Relaxed structures: I-42d MgGeAs2(110) on P4mm BaTiO3(110)

1 cell of MgGeAs2(110) on 2 of BaTiO3(110), with [1-11] along [1-11]; the film is strained by +1.6% and −3.9% in the plane and +0.5% along its normal. The learned potential PET-MAD placed the film on the substrate, for up to three pairs of terminations. DFT then relaxed up to 6 Å on each side of the interface, with the rest of the substrate held and the rest of the film rigid, and the same atoms of each slab alone.

The interface (22 As, 14 Ba, 11 Ge, 11 Mg, 42 O and 14 Ti atoms), relaxed in r2SCAN+rVV10:
114
Lattice="4.0379 5.6231 0 -4.0379 5.6231 0 0 0 56" pbc="T T F"
O -2.065 7.019 6.681
O 1.973 7.019 6.681
Ba -0.002 5.618 7.702
Ba -0.002 11.241 7.702
O -0.074 2.929 7.864
Ti -1.979 8.215 7.945
Ti 2.059 8.215 7.945
O -0.074 8.552 7.864
O -2.082 4.353 9.188
O 1.956 4.353 9.188
O -2.053 7.079 9.352
O 1.985 7.079 9.352
Ba 0.016 2.79 10.701
Ti -1.935 5.542 10.658
Ti 2.103 5.542 10.658
O -0.091 5.612 10.655
O 3.947 5.612 10.655
Ba 0.016 8.413 10.701
O -2.063 4.217 12.083
O 1.974 4.217 12.083
O -2.064 7.029 12.083
O 1.974 7.029 12.083
Ti -1.951 2.812 13.489
O -0.085 2.812 13.489
Ba -4.025 5.623 13.489
Ba 0.013 5.623 13.489
Ti -1.951 8.435 13.489
O -0.085 8.435 13.489
O -2.063 4.217 14.895
O 1.974 4.217 14.895
O -2.064 7.029 14.895
O 1.974 7.029 14.895
Ba 0.013 2.812 16.301
Ti -1.951 5.623 16.301
O -0.085 5.623 16.301
Ti 2.087 5.623 16.301
O 3.953 5.623 16.301
Ba 0.013 8.435 16.301
O -2.063 4.217 17.706
O 1.974 4.217 17.706
O -2.064 7.029 17.706
O 1.974 7.029 17.706
Ti -1.951 2.812 19.112
O -0.085 2.812 19.112
Ba -4.025 5.623 19.112
Ba 0.013 5.623 19.112
Ti -1.951 8.435 19.112
O -0.085 8.435 19.112
O -2.066 7.052 20.512
O 1.969 7.063 20.527
O -2.054 4.24 20.566
O 1.978 4.235 20.567
Ba 0.017 2.837 21.896
Ti -1.927 5.619 21.93
Ti 2.105 5.591 21.94
O 3.939 5.653 21.94
Ba 0.025 8.454 21.881
O -0.096 5.662 21.95
O -2.079 7.124 23.254
O 1.998 7.11 23.333
O 1.942 4.404 23.447
O -2.093 4.405 23.47
O -0.078 8.511 24.54
Ti -1.946 2.788 24.582
O -0.111 2.959 24.63
Ti -1.906 8.358 24.589
Ba 0.001 0.138 24.907
Ba 0.02 5.724 25.012
O -2.104 7.223 25.987
O 1.914 7.363 26.146
As -0.193 9.66 27.585
As -0.321 3.939 27.792
Mg -2.186 8.01 27.794
Ge 1.675 8.226 27.811
As 1.728 6.655 29.674
Ge -0.214 5.211 29.842
Mg -0.24 10.748 29.87
As -2.176 6.626 29.987
As -0.114 3.848 31.86
Mg 1.834 7.961 31.935
Ge -2.222 8.02 31.971
As -0.273 9.446 32.102
As -2.297 6.646 33.973
Mg -0.2 5.175 34.086
Ge -0.198 10.838 34.086
As 1.899 6.644 34.197
As -0.118 9.457 36.086
Mg -2.215 7.986 36.197
Ge 1.824 8.028 36.195
As -0.274 3.835 36.309
As 1.74 6.646 38.197
Ge -0.198 5.214 38.31
Mg -0.2 10.798 38.309
As -2.139 6.644 38.421
As -0.118 3.834 40.31
Ge -2.213 8.028 40.419
Mg 1.823 7.986 40.421
As -0.274 9.459 40.532
As -2.297 6.646 42.42
Mg -0.2 5.175 42.533
Ge -0.198 10.838 42.534
As 1.899 6.644 42.645
Mg -2.221 7.991 44.632
Ge 1.848 8.04 44.628
As -0.104 9.473 44.569
As -0.266 3.87 44.764
As 1.77 6.624 46.596
Ge -0.225 5.269 46.779
As -2.2 6.668 46.891
Mg -0.208 10.727 46.898
Ge 1.998 2.902 48.409
Mg 1.835 8.329 48.509
As -0.02 4.102 48.91
As -0.233 9.601 49.308

The strained slab of I-42d MgGeAs2(110) alone (22 As, 11 Ge and 11 Mg atoms), relaxed in r2SCAN+rVV10:
44
Lattice="4.0379 5.6231 0 -4.0379 5.6231 0 0 0 35.84" pbc="T T F"
As -0.11 9.624 6.91
As -0.339 4.115 7.325
Mg 1.847 2.713 7.709
Ge 1.679 8.519 7.81
As 1.847 6.668 9.325
Mg -0.124 10.721 9.338
Ge -0.136 5.266 9.453
As -2.119 6.642 9.633
As -0.086 3.88 11.466
Mg 1.869 7.998 11.591
Ge -2.199 8.052 11.606
As -0.252 9.483 11.666
As -2.266 6.657 13.584
Mg -0.168 5.185 13.697
Ge -0.166 10.848 13.697
As 1.931 6.655 13.809
As -0.086 9.468 15.698
Mg -2.183 7.997 15.809
Ge 1.856 8.038 15.807
As -0.242 3.846 15.92
As 1.772 6.657 17.808
Ge -0.166 5.225 17.921
Mg -0.168 10.809 17.921
As -2.107 6.655 18.032
As -0.086 3.845 19.922
Ge -2.182 8.038 20.03
Mg 1.855 7.997 20.033
As -0.242 9.469 20.144
As -2.266 6.657 22.032
Mg -0.168 5.185 22.145
Ge -0.166 10.848 22.145
As 1.931 6.655 22.256
Mg -2.189 8.002 24.244
Ge 1.88 8.05 24.239
As -0.072 9.484 24.18
As -0.234 3.881 24.375
As 1.802 6.635 26.207
Ge -0.193 5.279 26.391
As -2.168 6.679 26.503
Mg -0.176 10.738 26.51
Ge 2.03 2.913 28.02
Mg 1.867 8.34 28.121
As 0.011 4.112 28.522
As -0.202 9.612 28.919
